Relaxed structures from a DFT study of an O vacancy near the interface of amorphous HfO2 on monolayer MoS2

They can include metastable forms and reference structures, such as a clean host or a free molecule. Learned potentials proposed many of the starting structures, and made any amorphous part.

A periodic cell (H16Hf92Mo32O191S64, charge +1, net moment 1 μB), relaxed in HSE06+D3(BJ):
395
Lattice="12.6898 10.9897 0 -12.6898 10.9897 0 0 0 19.6023" pbc="T T T"
S -5.044 6.9 1.529
S -1.854 6.886 1.523
S 1.317 6.894 1.543
S 7.642 6.901 1.522
S -9.782 9.664 1.542
S -3.446 9.67 1.546
S -0.256 9.658 1.521
S 2.905 9.661 1.546
S 9.244 9.673 1.54
S -5.047 12.396 1.537
S 7.643 12.398 1.534
S -6.635 15.137 1.546
S -3.437 15.128 1.543
S -0.264 15.13 1.544
S 6.057 15.137 1.543
S -1.853 17.877 1.51
S 1.321 17.886 1.531
S -0.255 20.653 1.515
S 1.312 1.406 1.561
S -3.434 4.142 1.551
S -0.266 4.141 1.556
S 2.888 4.146 1.577
S 4.459 6.916 1.572
S -6.631 9.662 1.562
S 6.054 9.66 1.559
S -8.222 12.4 1.559
S -1.852 12.404 1.566
S 1.312 12.392 1.557
S 4.467 12.398 1.555
S 10.839 12.408 1.568
S 2.89 15.134 1.57
S 4.465 17.904 1.562
Mo -1.844 8.727 3.046
Mo -1.842 19.716 3.037
Mo -0.272 0.479 3.09
Mo -1.856 3.245 3.105
Mo 1.308 3.23 3.112
Mo -6.624 5.987 3.073
Mo -3.454 5.987 3.064
Mo -0.27 5.982 3.077
Mo 2.894 5.983 3.099
Mo 6.067 5.988 3.075
Mo -8.209 8.74 3.092
Mo -5.044 8.729 3.068
Mo 1.316 8.729 3.069
Mo 4.48 8.742 3.097
Mo 7.647 8.73 3.06
Mo -9.8 11.481 3.101
Mo -6.628 11.486 3.091
Mo -3.459 11.491 3.08
Mo -0.271 11.47 3.089
Mo 2.89 11.482 3.1
Mo 6.062 11.485 3.087
Mo 9.232 11.49 3.076
Mo -8.209 14.227 3.1
Mo -5.038 14.23 3.07
Mo -1.854 14.238 3.095
Mo 1.308 14.22 3.104
Mo 4.482 14.226 3.095
Mo 7.65 14.23 3.071
Mo -3.453 16.977 3.051
Mo -0.268 16.973 3.063
Mo 2.895 16.974 3.088
Mo 1.318 19.719 3.061
S 1.294 1.387 4.633
S -3.46 4.167 4.617
S -0.274 4.17 4.635
S 2.905 4.155 4.646
S -5.037 6.904 4.604
S -1.873 6.903 4.587
S 1.311 6.904 4.622
S 4.492 6.902 4.625
S 7.662 6.908 4.593
S -9.803 9.638 4.624
S -6.615 9.648 4.629
S -3.441 9.623 4.567
S -0.266 9.623 4.591
S 2.888 9.643 4.628
S 6.08 9.649 4.627
S 9.253 9.621 4.559
S -8.21 12.396 4.638
S -5.044 12.409 4.62
S -1.877 12.395 4.623
S 1.295 12.382 4.63
S 4.481 12.396 4.634
S 7.645 12.405 4.616
S 10.808 12.385 4.63
S 2.905 15.146 4.637
S -6.611 15.152 4.614
S -3.456 15.162 4.61
S -0.273 15.166 4.624
S 6.075 15.151 4.614
S -1.871 17.892 4.574
S 1.311 17.893 4.611
S 4.488 17.891 4.62
S -0.265 20.608 4.586
H 9.035 10.11 6.662
H -3.655 10.191 6.652
H -1.371 7.499 6.91
H -1.399 18.403 6.936
H -3.745 3.313 7.06
O 2.514 12.992 7.234
O -10.224 13.064 7.242
H -3.707 14.457 7.165
O -0.52 7.585 7.347
O -0.782 10.727 7.274
O 11.822 10.654 7.288
O -3.527 10.85 7.338
H -6.433 16.346 7.285
O -0.535 18.497 7.346
O -0.697 2.563 7.38
O 6.757 6.181 7.401
O 9.068 10.775 7.356
O -0.613 13.623 7.355
Hf -1.955 12.249 7.537
H 6.323 16.373 7.517
O 1.557 4.767 7.619
O -5.953 6.253 7.631
O 3.606 6.58 7.617
Hf 10.661 12.178 7.57
O 1.618 15.765 7.632
O 3.656 17.629 7.646
O -8.408 9.831 7.819
O 4.311 9.755 7.809
O -7.394 14.873 7.795
O -10.809 9.795 7.942
O 8.917 13.756 7.858
O -3.766 13.859 7.923
O 5.363 14.851 7.851
O 1.914 9.784 7.96
O -1.695 5.098 8.195
O 5.226 12.008 8.25
Hf 0.989 2.866 8.343
Hf 3.557 4.703 8.284
Hf -9.634 11.524 8.313
Hf 3.126 11.481 8.318
O -7.543 12.119 8.257
Hf 1.078 13.849 8.34
Hf 3.614 15.741 8.287
O -5.149 9.061 8.447
Hf -0.028 9.348 8.399
O -1.712 16.056 8.374
Hf -0.047 20.272 8.389
Hf 0.091 5.864 8.533
O 7.589 8.848 8.542
Hf -9.45 8.246 8.624
Hf 3.246 8.192 8.606
Hf 0.102 16.816 8.581
Hf 6.59 13.532 8.681
Hf -6.113 13.607 8.655
Hf 6.005 10.101 8.81
Hf -6.743 10.274 8.839
O 1.298 7.525 9.062
O 1.289 18.518 9.053
Hf 7.129 6.851 9.167
O -5.211 11.704 9.239
O 1.034 1.121 9.296
Hf -5.498 7.164 9.256
O 1.036 12.11 9.302
O -3.605 6.491 9.386
O -1.994 8.899 9.396
Hf 9.093 10.026 9.395
Hf -3.597 10.12 9.378
O 7.493 11.547 9.397
O -2.24 11.758 9.429
O -1.971 19.824 9.403
Hf -3.042 4.517 9.49
O 5.293 7.96 9.487
O 10.374 11.69 9.488
O -3.628 17.497 9.504
O 2.886 3.232 9.613
O -7.401 8.129 9.57
O 2.964 14.209 9.577
O 7.598 15.205 9.634
Hf -3.087 15.45 9.64
O -5.241 15.475 9.551
O 0.426 4.255 9.852
O 0.546 15.248 9.888
O 3.728 5.527 10.174
O 3.685 16.544 10.163
O -9.531 11.161 10.312
O 3.16 11.174 10.329
O 0.433 20.708 10.338
O -0.501 6.579 10.416
O 0.454 9.718 10.363
O 5.866 13.522 10.526
O -6.738 13.564 10.518
O -0.472 17.56 10.463
O -1.731 3.221 10.578
O -1.605 14.227 10.602
O 3.091 8.317 10.736
O 5.731 10.388 10.72
O 3.063 19.274 10.748
O -4.263 8.574 10.823
O -6.911 10.605 10.778
Hf -2.477 7.407 10.908
O -6.191 6.189 11.005
O 8.588 8.79 11.001
O -4.156 13.682 10.999
Hf -2.45 18.398 10.967
O 6.494 6.221 11.115
Hf 0.871 7.949 11.161
Hf -11.53 11.513 11.188
Hf 1.167 11.531 11.189
O 8.395 13.358 11.217
Hf 0.894 18.963 11.174
O -2.438 5.398 11.3
Hf 4.626 6.975 11.29
O -3.824 10.963 11.296
Hf -2.39 12.589 11.315
Hf 10.245 12.585 11.341
Hf 4.631 17.949 11.283
Hf -5.592 12.075 11.424
O -2.419 16.381 11.39
Hf 2.97 3.991 11.483
Hf 6.832 11.995 11.488
Hf 2.962 14.974 11.454
Hf -0.519 4.703 11.625
Hf 6.86 15.108 11.581
Hf -5.838 15.16 11.583
Hf -0.486 15.684 11.648
Hf -8.653 10.18 11.849
Hf 4.014 10.157 11.849
O 1.496 5.399 11.936
O 1.523 16.369 11.982
O 1.811 2.292 12.102
O -1.043 8.272 12.108
O 1.817 13.282 12.109
O -0.652 0.776 12.171
O -0.653 11.772 12.179
O -1.021 19.262 12.154
O -7.788 15.201 12.316
O 4.89 15.268 12.262
O -7.45 8.588 12.471
O 5.205 8.575 12.53
O -10.63 10.213 12.463
O 2.093 10.281 12.511
Hf -4.434 9.309 12.752
O 4.859 11.647 12.814
Hf 8.258 9.246 12.926
O -4.439 4.669 13.009
O -3.406 7.414 12.96
O 1.535 7.894 13.008
O -5.823 13.418 13.045
O -3.395 18.367 13.042
O 1.525 18.849 13.029
O 3.745 6.508 13.1
O -8.159 11.591 13.062
O 6.764 13.508 13.146
O -4.482 15.658 13.061
O 3.769 17.542 13.113
O -5.558 10.884 13.167
O 7.313 10.949 13.219
O -0.38 3.591 13.337
O -2.888 12.691 13.289
O 9.855 12.675 13.332
O -0.366 14.565 13.368
O -2.735 9.839 13.503
O 9.989 9.86 13.469
O -0.491 6.156 13.623
O -0.487 17.126 13.643
O 2.785 4.033 13.691
O 2.828 14.992 13.692
Hf 1.781 6.075 13.964
Hf -1.634 7.96 14.036
Hf 1.828 17.048 13.982
Hf 1.322 2.599 14.129
Hf 11.237 11.341 14.123
Hf -1.508 11.358 14.121
Hf 1.339 13.588 14.15
Hf -1.591 18.905 14.078
O -6.64 5.941 14.156
O 6.031 5.937 14.188
Hf -7.655 7.726 14.318
Hf -4.144 13.998 14.304
Hf 8.555 13.999 14.262
Hf -4.611 6.286 14.376
Hf 4.975 7.689 14.361
O -5.49 8.313 14.375
O 7.162 8.288 14.448
Hf 1.603 9.455 14.385
Hf -6.787 11.874 14.444
Hf 4.69 15.415 14.432
Hf -4.624 17.25 14.435
Hf 1.625 20.423 14.372
Hf 4.648 4.46 14.452
O -0.429 9.606 14.508
Hf 5.955 11.904 14.488
O -11.01 11.515 14.643
O -0.413 20.555 14.553
O 1.737 11.532 14.679
O -9.107 9.098 14.819
O 3.563 9.111 14.831
O -2.667 6.194 15.108
O 4.752 13.422 15.142
O -7.888 13.489 15.139
Hf -1.111 4.784 15.165
Hf -1.098 15.76 15.162
O -2.681 17.129 15.159
O -0.235 1.778 15.332
O 0.947 4.564 15.304
O -0.229 12.741 15.341
O 0.966 15.543 15.314
O 3.478 5.897 15.44
O 1.343 7.537 15.352
O 3.498 16.812 15.442
O 1.403 18.509 15.366
O -2.493 3.286 15.456
O -4.854 4.534 15.484
O -5.16 12.77 15.546
O -2.483 14.253 15.454
O -4.873 15.507 15.537
O 7.55 12.775 15.55
O -6.963 10.302 15.667
O 5.713 10.305 15.658
O -2.487 11.524 15.8
O 10.219 11.512 15.788
O -2.72 8.714 15.862
O 9.957 8.688 15.85
O 2.269 2.583 16.086
O 2.266 13.574 16.123
O -7.428 7.798 16.343
O -0.689 6.518 16.428
O 5.224 7.803 16.387
O -0.681 17.554 16.375
O -4.82 6.934 16.457
O 7.847 6.927 16.503
Hf -5.605 8.896 16.574
Hf 7.054 8.889 16.621
O -11.02 9.666 16.625
O 1.642 9.671 16.626
O -7.404 15.51 16.59
O 5.315 15.454 16.57
Hf -11.395 11.701 16.696
Hf 1.283 11.709 16.719
Hf -8.776 9.502 16.831
Hf 3.883 9.511 16.851
Hf -1.449 2.079 17.019
Hf -1.454 13.076 17.029
O -0.839 4.067 17.143
Hf -2.497 7.117 17.098
O 8.09 10.513 17.129
Hf -8.451 13.436 17.096
Hf 4.236 13.428 17.114
O -0.838 15.078 17.143
Hf -2.495 18.096 17.109
Hf 0.832 7.718 17.233
O -4.597 10.518 17.161
Hf 0.848 18.714 17.227
Hf 1.233 3.972 17.275
Hf -5.462 5.059 17.305
Hf -2.415 10.188 17.341
Hf 10.283 10.179 17.322
O -9.339 11.513 17.278
O 3.334 11.512 17.322
Hf 1.236 14.97 17.292
Hf 3.807 5.994 17.439
O -0.61 11.117 17.407
O 12.094 11.106 17.385
Hf -5.482 16.051 17.355
Hf 3.822 16.971 17.422
Hf -4.94 12.533 17.514
Hf 7.766 12.527 17.522
O 1.649 5.914 17.822
O 3.049 7.918 17.8
O 1.648 16.911 17.826
O 3.086 18.892 17.781
O -1.054 8.458 17.916
O 5.815 12.54 17.92
O -6.886 12.561 17.922
O -1.058 19.442 17.917
O 0.562 2.2 17.991
O 3.252 3.994 18.023
O 0.545 13.204 18.008
O 3.266 14.991 18.035
O -7.026 9.423 18.132
O 5.631 9.486 18.143
O 7.849 14.416 18.119
O -3.506 5.654 18.203
O -3.69 8.512 18.248
O 8.994 8.52 18.245
O 9.763 12.235 18.173
O -2.935 12.262 18.176
O -4.861 14.414 18.154
O -3.506 16.642 18.229
O 5.659 6.057 18.529
H -6.838 10.28 18.53
H 5.801 10.377 18.476
O 5.683 17.047 18.49
H -3.131 4.879 18.626
H -3.132 15.864 18.648
H -6.845 6.821 19.048
H 5.815 6.771 19.151
H -3.8 8.382 19.191
H 8.906 8.402 19.192

A periodic cell (H16Hf92Mo32O191S64), relaxed in HSE06+D3(BJ):
395
Lattice="12.6898 10.9897 0 -12.6898 10.9897 0 0 0 19.6023" pbc="T T T"
S -3.443 4.113 1.548
S -5.053 6.874 1.529
S -1.86 6.86 1.519
S 1.312 6.867 1.54
S 7.636 6.875 1.529
S -9.79 9.635 1.547
S -0.263 9.631 1.521
S 2.9 9.633 1.548
S -5.054 12.369 1.538
S 7.637 12.369 1.538
S -6.642 15.111 1.546
S -3.444 15.104 1.546
S -0.271 15.104 1.549
S 6.049 15.111 1.545
S -1.86 17.851 1.517
S 1.313 17.858 1.538
S -0.264 20.622 1.52
S 1.305 1.377 1.561
S -0.271 4.113 1.552
S 2.882 4.117 1.577
S 4.454 6.887 1.572
S -6.64 9.631 1.565
S -3.455 9.643 1.551
S 6.05 9.63 1.564
S 9.235 9.644 1.551
S -8.229 12.371 1.56
S -1.859 12.377 1.567
S 1.306 12.365 1.559
S 4.461 12.371 1.559
S 10.83 12.377 1.568
S 2.882 15.107 1.574
S 4.455 17.876 1.569
Mo -1.851 8.699 3.046
Mo -1.85 19.689 3.046
Mo -0.279 0.452 3.091
Mo -1.862 3.219 3.1
Mo 1.301 3.202 3.111
Mo -6.631 5.959 3.076
Mo -3.461 5.96 3.06
Mo -0.277 5.955 3.073
Mo 2.887 5.955 3.098
Mo 6.059 5.96 3.078
Mo -8.217 8.712 3.098
Mo -5.051 8.701 3.071
Mo 1.31 8.701 3.068
Mo 4.473 8.712 3.099
Mo 7.639 8.702 3.071
Mo -0.278 11.441 3.09
Mo -9.807 11.454 3.103
Mo -6.635 11.457 3.093
Mo -3.466 11.464 3.081
Mo 2.883 11.454 3.102
Mo 6.055 11.457 3.092
Mo 9.224 11.464 3.082
Mo -8.215 14.199 3.1
Mo -5.046 14.203 3.071
Mo -1.862 14.21 3.097
Mo 1.301 14.192 3.108
Mo 4.475 14.199 3.098
Mo 7.644 14.203 3.072
Mo -0.276 16.946 3.07
Mo 2.887 16.945 3.095
Mo -3.46 16.95 3.057
Mo 1.31 19.691 3.067
S 1.286 1.361 4.635
S -3.465 4.141 4.615
S -0.281 4.145 4.631
S 2.898 4.127 4.645
S -5.04 6.875 4.604
S -1.879 6.874 4.584
S 1.303 6.876 4.62
S 4.483 6.873 4.628
S 7.652 6.877 4.603
S -9.81 9.612 4.629
S -6.621 9.62 4.633
S -3.446 9.595 4.568
S -0.273 9.594 4.591
S 2.88 9.613 4.629
S 6.07 9.621 4.633
S 9.246 9.596 4.57
S -8.217 12.368 4.639
S -5.051 12.381 4.621
S -1.884 12.365 4.624
S 1.287 12.352 4.633
S 4.473 12.368 4.638
S 7.638 12.38 4.621
S 10.805 12.363 4.627
S -6.619 15.124 4.616
S -3.464 15.132 4.613
S -0.281 15.136 4.628
S 2.897 15.117 4.642
S 6.069 15.124 4.616
S -1.878 17.863 4.582
S 1.303 17.866 4.618
S 4.482 17.862 4.626
S -0.272 20.583 4.591
H -3.648 10.138 6.67
H 9.074 10.089 6.71
H -1.422 7.451 6.943
H -1.437 18.43 6.967
H -3.669 3.391 7.138
H -3.685 14.415 7.145
O -10.221 13.039 7.222
O 2.486 13.021 7.217
O -0.656 2.568 7.339
O -0.554 7.537 7.347
O -0.803 10.687 7.257
O 11.87 10.665 7.265
O -3.543 10.809 7.348
O -0.632 13.585 7.338
O 9.124 10.792 7.361
H -6.421 16.403 7.408
O -0.562 18.517 7.354
O 6.713 6.271 7.505
Hf -1.97 12.208 7.544
H 6.301 16.424 7.458
O 1.573 4.772 7.611
O -5.97 6.302 7.563
O 3.614 6.618 7.64
Hf 10.698 12.178 7.564
O 1.594 15.768 7.613
O 3.63 17.628 7.641
O -8.4 9.822 7.819
O 4.297 9.798 7.824
O -7.379 14.884 7.798
O 5.323 14.88 7.806
O 1.894 9.791 7.949
O -3.752 13.823 7.907
O 8.952 13.798 7.908
O -10.804 9.798 7.956
Hf 1.013 2.866 8.33
Hf 3.572 4.729 8.285
O -1.697 5.03 8.319
Hf -9.618 11.523 8.315
Hf 3.091 11.509 8.312
O -7.533 12.1 8.255
O 5.175 12.072 8.254
Hf 1.046 13.857 8.328
Hf 3.593 15.741 8.286
O -1.704 16.031 8.339
Hf -0.045 9.31 8.39
Hf -0.057 20.287 8.407
O -5.139 9.008 8.478
O 7.551 8.961 8.527
Hf 0.083 5.839 8.557
Hf -9.456 8.249 8.622
Hf 3.233 8.23 8.621
Hf 0.091 16.824 8.56
Hf -6.114 13.596 8.659
Hf 6.577 13.581 8.662
Hf -6.727 10.24 8.841
Hf 5.972 10.204 8.847
O 1.279 18.522 9.046
O 1.272 7.537 9.052
Hf 7.167 7.013 9.219
O -5.205 11.681 9.245
O 1.04 1.128 9.297
Hf -5.494 7.08 9.258
O 7.508 11.645 9.268
O 1.046 12.12 9.293
O -3.598 6.442 9.431
O -1.995 8.857 9.396
Hf -3.595 10.077 9.398
O -2.233 11.721 9.437
O -1.977 19.858 9.422
Hf 9.078 10.095 9.453
O 10.453 11.697 9.472
O -3.611 17.462 9.453
O 2.938 3.218 9.588
Hf -3.079 4.418 9.593
O -7.4 8.107 9.565
O 5.279 8.066 9.551
O 2.953 14.216 9.58
O -5.216 15.407 9.558
Hf -3.085 15.427 9.611
O 7.496 15.355 9.567
O 0.523 4.265 9.868
O 0.539 15.255 9.873
O 3.714 5.536 10.173
O 3.706 16.539 10.173
O 0.428 9.729 10.342
O -9.529 11.175 10.318
O 3.159 11.175 10.317
O -0.49 6.56 10.445
O -0.481 17.551 10.442
O 0.447 20.707 10.355
O -6.742 13.546 10.524
O 5.949 13.525 10.518
O -1.605 3.197 10.577
O -1.599 14.203 10.584
O 3.052 8.294 10.742
O 3.053 19.287 10.741
O -4.243 8.554 10.845
O -6.906 10.585 10.775
O 5.779 10.562 10.772
Hf -2.475 7.362 10.927
O 8.522 8.65 10.901
Hf -2.456 18.38 10.931
O -4.148 13.649 11.02
O 8.543 13.607 11.038
O -6.207 6.219 11.061
O 6.488 6.232 11.08
Hf 0.867 7.969 11.166
Hf -11.523 11.517 11.187
Hf 1.166 11.524 11.182
Hf 0.887 18.944 11.17
Hf -8.073 6.99 11.283
Hf 4.611 6.982 11.288
O -3.82 10.945 11.307
Hf -2.391 12.573 11.318
Hf 10.296 12.561 11.324
O -2.427 5.354 11.362
Hf 7.123 12.036 11.414
Hf -5.592 12.065 11.427
O -2.421 16.361 11.366
Hf 2.969 3.984 11.466
Hf 2.961 14.984 11.457
Hf -0.49 4.678 11.624
Hf 6.848 15.137 11.555
Hf -5.837 15.16 11.562
Hf -0.49 15.675 11.625
Hf -8.652 10.209 11.858
Hf 4.034 10.197 11.852
O 1.517 5.389 11.962
O 1.515 16.399 11.962
O 1.809 2.298 12.099
O -1.049 8.275 12.115
O 1.804 13.293 12.094
O -1.023 19.253 12.129
O -0.637 0.778 12.194
O -0.646 11.77 12.186
O -7.786 15.232 12.3
O 4.894 15.225 12.289
O -7.475 8.608 12.485
O 5.216 8.601 12.487
O -10.614 10.246 12.483
O 2.063 10.238 12.47
Hf -4.416 9.311 12.758
Hf 8.267 9.301 12.796
O -4.488 4.687 13.028
O -3.402 7.41 12.982
O 1.523 7.878 13.014
O -8.132 11.632 13.041
O -5.817 13.428 13.045
O 6.862 13.432 13.047
O -4.486 15.679 13.041
O -3.394 18.39 12.999
O 1.537 18.872 13.023
O 3.769 6.539 13.13
O 4.554 11.603 13.053
O 3.776 17.528 13.125
O -5.55 10.884 13.174
O 7.185 10.911 13.154
O -2.871 12.695 13.297
O 9.792 12.659 13.291
O -0.369 3.587 13.356
O -0.365 14.585 13.359
O -2.723 9.843 13.515
O 9.98 9.861 13.46
O -0.483 6.16 13.641
O 2.804 4.024 13.688
O 2.798 15.019 13.682
O -0.476 17.154 13.661
Hf 1.798 6.073 13.973
Hf -1.621 7.956 14.044
Hf 1.801 17.065 13.978
Hf -1.613 18.938 14.046
Hf 1.336 2.602 14.134
Hf -1.492 11.357 14.124
Hf 11.207 11.357 14.121
Hf 1.333 13.594 14.133
O -6.648 5.965 14.189
O 6.041 5.967 14.195
Hf -7.657 7.748 14.325
Hf 5.027 7.747 14.331
Hf -4.134 14.021 14.285
Hf 8.55 14.016 14.271
Hf 4.659 4.482 14.448
Hf -4.615 6.297 14.39
O -5.493 8.326 14.381
O 7.188 8.325 14.398
Hf 1.613 9.452 14.368
Hf -6.772 11.896 14.442
Hf 5.922 11.903 14.429
Hf 4.658 15.47 14.437
Hf -4.613 17.288 14.403
Hf 1.617 20.443 14.376
O -0.42 9.599 14.521
O -0.42 20.59 14.525
O -10.974 11.528 14.663
O 1.711 11.528 14.654
O -9.119 9.103 14.832
O 3.567 9.103 14.828
O -2.668 6.193 15.124
O -7.879 13.505 15.142
O 4.809 13.501 15.132
O -2.666 17.177 15.138
Hf -1.103 4.792 15.159
Hf -1.099 15.781 15.174
O -0.225 1.766 15.335
O 0.955 4.563 15.308
O -0.228 12.757 15.335
O 0.958 15.553 15.316
O -2.478 3.281 15.431
O 1.361 7.539 15.358
O 1.36 18.529 15.366
O -4.85 4.547 15.506
O 3.456 5.85 15.464
O -5.146 12.793 15.537
O 7.546 12.794 15.536
O -2.481 14.275 15.452
O -4.853 15.539 15.516
O 3.459 16.839 15.46
O 5.73 10.317 15.644
O -6.967 10.318 15.659
O -2.481 11.533 15.8
O 10.211 11.531 15.795
O -2.713 8.718 15.868
O 9.981 8.72 15.856
O 2.278 2.593 16.099
O 2.278 13.58 16.096
O -0.681 6.531 16.427
O -7.432 7.82 16.354
O 5.248 7.822 16.361
O -0.678 17.515 16.444
O -4.822 6.956 16.472
O 7.865 6.961 16.481
Hf -5.61 8.917 16.572
Hf 7.069 8.922 16.58
O -11.027 9.678 16.633
O 1.658 9.677 16.626
O -7.386 15.518 16.595
O 5.305 15.512 16.587
Hf -11.391 11.713 16.706
Hf 1.297 11.711 16.7
Hf -8.783 9.514 16.838
Hf 3.898 9.514 16.835
Hf -1.443 2.092 17.018
Hf -1.442 13.078 17.025
O -0.837 4.078 17.14
Hf -2.488 7.125 17.104
Hf -8.442 13.447 17.096
Hf 4.249 13.443 17.089
Hf -2.488 18.119 17.106
Hf 0.845 7.726 17.232
O -4.592 10.532 17.155
O 8.099 10.531 17.151
O -0.83 15.063 17.151
Hf 0.849 18.715 17.238
Hf 1.24 3.985 17.278
Hf -5.469 5.084 17.319
Hf -2.406 10.193 17.337
Hf 10.287 10.195 17.332
O -9.335 11.525 17.293
O 3.352 11.523 17.287
Hf 1.245 14.971 17.283
Hf -5.468 16.076 17.33
Hf 3.817 5.992 17.44
O -0.599 11.121 17.4
O 12.093 11.126 17.4
Hf 3.82 16.977 17.436
Hf -4.925 12.552 17.504
Hf 7.765 12.551 17.5
O 1.652 5.922 17.838
O 3.07 7.919 17.793
O 1.659 16.908 17.841
O 3.078 18.905 17.791
O -1.043 8.466 17.921
O -6.871 12.566 17.917
O 5.817 12.559 17.913
O -1.04 19.464 17.916
O 0.566 2.217 17.998
O 3.264 4.001 18.034
O 0.571 13.199 17.999
O 3.27 14.985 18.032
O -7.028 9.463 18.131
O 5.649 9.489 18.128
O -4.854 14.436 18.135
O 7.832 14.435 18.13
O -3.502 5.667 18.215
O -2.927 12.272 18.178
O 9.763 12.274 18.171
O -3.498 16.66 18.218
O -3.672 8.529 18.256
O 9.025 8.536 18.258
O -7.008 6.091 18.511
O 5.68 6.091 18.518
H -6.846 10.338 18.494
H 5.823 10.375 18.468
H -3.132 4.882 18.623
H -3.124 15.874 18.622
H -6.846 6.868 19.05
H 5.841 6.854 19.077
H -3.772 8.409 19.201
H 8.938 8.424 19.205
